Relaxed structures: Im-3m Cs(100) on Fm-3m NbN(100)

1 cell of Cs(100) on 4 of NbN(100), with [010] along [011]; the film is strained by +1.1% and +1.1% in the plane and −0.9% along its normal. The learned potential PET-MAD placed the film on the substrate, for up to three pairs of terminations. DFT then relaxed up to 6 Å on each side of the interface, with the rest of the substrate held and the rest of the film rigid, and the same atoms of each slab alone.

The interface (4 Cs, 24 N and 24 Nb atoms), relaxed in r2SCAN+rVV10:
52
Lattice="6.2286 0 0 0 6.2286 0 0 0 36" pbc="T T F"
N 0.008 0.002 6.546
N 3.122 0.002 6.546
N 0.008 3.116 6.546
N 3.122 3.116 6.546
Nb 1.563 1.558 6.822
Nb 4.677 1.558 6.822
Nb 1.563 4.672 6.822
Nb 4.677 4.672 6.822
Nb 0.001 0.001 8.744
Nb 3.115 0.001 8.744
Nb 0.001 3.116 8.744
Nb 3.115 3.116 8.744
N 1.558 1.559 8.932
N 4.673 1.559 8.932
N 1.558 4.673 8.932
N 4.673 4.673 8.932
N 0 0 11.098
N 3.114 0 11.098
Nb 1.557 1.557 11.098
Nb 4.671 1.557 11.098
N 0 3.114 11.098
N 3.114 3.114 11.098
Nb 1.557 4.671 11.098
Nb 4.671 4.671 11.098
Nb 3.114 0.156 13.232
Nb 3.118 2.964 13.231
Nb 0.005 3.27 13.235
Nb 0.004 6.081 13.235
N 1.419 1.561 13.324
N 4.815 1.556 13.314
N 1.701 4.673 13.319
N 4.533 4.677 13.31
N 2.971 3.116 15.421
N 3.251 0.003 15.455
N 6.084 0.001 15.468
Nb 1.542 1.423 15.532
Nb 4.678 1.693 15.523
N 0.138 3.117 15.457
Nb 4.668 4.538 15.517
Nb 1.558 4.811 15.524
Nb 0.043 0.002 17.541
Nb 3.088 0.022 17.526
Nb 3.125 3.096 17.465
Nb 6.22 3.124 17.526
N 4.679 1.553 17.845
N 4.659 4.678 17.829
N 1.559 1.584 17.871
N 1.576 4.657 17.852
Cs 3.377 3.263 20.785
Cs 0.254 0.128 23.364
Cs 3.357 3.217 26.607
Cs 0.242 0.106 29.658

The slab of Fm-3m NbN(100) alone (24 N and 24 Nb atoms), relaxed in r2SCAN+rVV10:
48
Lattice="6.2286 0 0 0 6.2286 0 0 0 25.6" pbc="T T F"
N 0.008 0.002 7.157
N 3.122 0.002 7.157
N 0.008 3.116 7.157
N 3.122 3.116 7.157
Nb 1.563 1.558 7.432
Nb 4.677 1.558 7.432
Nb 1.563 4.672 7.432
Nb 4.677 4.672 7.432
Nb 0.001 0.001 9.354
Nb 3.115 0.001 9.354
Nb 0.001 3.116 9.354
Nb 3.115 3.116 9.354
N 1.558 1.559 9.542
N 4.673 1.559 9.542
N 1.558 4.673 9.542
N 4.673 4.673 9.542
N 0 0 11.708
N 3.114 0 11.708
Nb 1.557 1.557 11.708
Nb 4.671 1.557 11.708
N 0 3.114 11.708
N 3.114 3.114 11.708
Nb 1.557 4.671 11.708
Nb 4.671 4.671 11.708
Nb 3.263 0.025 13.846
Nb 6.061 0.014 13.845
Nb 0.148 3.139 13.846
Nb 2.947 3.129 13.845
N 1.543 1.432 13.922
N 4.667 1.721 13.922
N 4.657 4.546 13.922
N 1.553 4.835 13.922
N 3.087 0.152 16.058
Nb 1.419 1.578 16.128
Nb 4.794 1.559 16.124
N 3.126 2.986 16.056
N 6.202 3.267 16.058
Nb 1.68 4.673 16.124
Nb 4.533 4.692 16.128
N 0.012 6.1 16.056
Nb 6.204 0.04 18.12
Nb 0.005 3.11 18.121
Nb 3.089 3.154 18.12
Nb 3.12 6.224 18.121
N 1.564 1.562 18.436
N 4.645 1.585 18.432
N 1.53 4.699 18.432
N 4.678 4.676 18.436

The strained slab of Im-3m Cs(100) alone (4 Cs atoms), relaxed in r2SCAN+rVV10:
4
Lattice="6.2286 0 0 0 6.2286 0 0 0 22.4" pbc="T T F"
Cs 3.344 3.049 6.573
Cs 0.191 6.177 9.664
Cs 3.316 3.075 12.776
Cs 0.202 6.194 15.827
